Relaxed point defects in CN4Hf2 (Immm)

Each is one defect in a periodic cell, named by the atoms that it adds and removes. Nearby atoms may have rearranged, and its site needn't be the most stable one. Unless it was free, the lattice is the bulk crystal's, which may come from another functional.

One interstitial He atom (C2HeHf4N8), relaxed in r2SCAN with the lattice free:
15
Lattice="-3.3609 4.1738 0 6.7217 0 0 -5.0413 6.2607 -7.3504" pbc="T T T"
C -5.045 6.392 -7.271
C -1.684 6.392 -7.271
He -3.364 8.479 -7.271
N -5.045 6.392 -6.05
N -1.684 6.392 -6.05
Hf -3.364 6.392 -4.473
Hf -0.004 6.393 -4.473
N -3.364 4.306 -4.007
N -0.003 4.306 -4.006
N -5.045 6.392 -3.184
N -1.684 6.392 -3.185
Hf -1.684 4.305 -2.718
Hf 1.677 4.306 -2.718
N -3.364 4.306 -1.14
N -0.003 4.306 -1.14
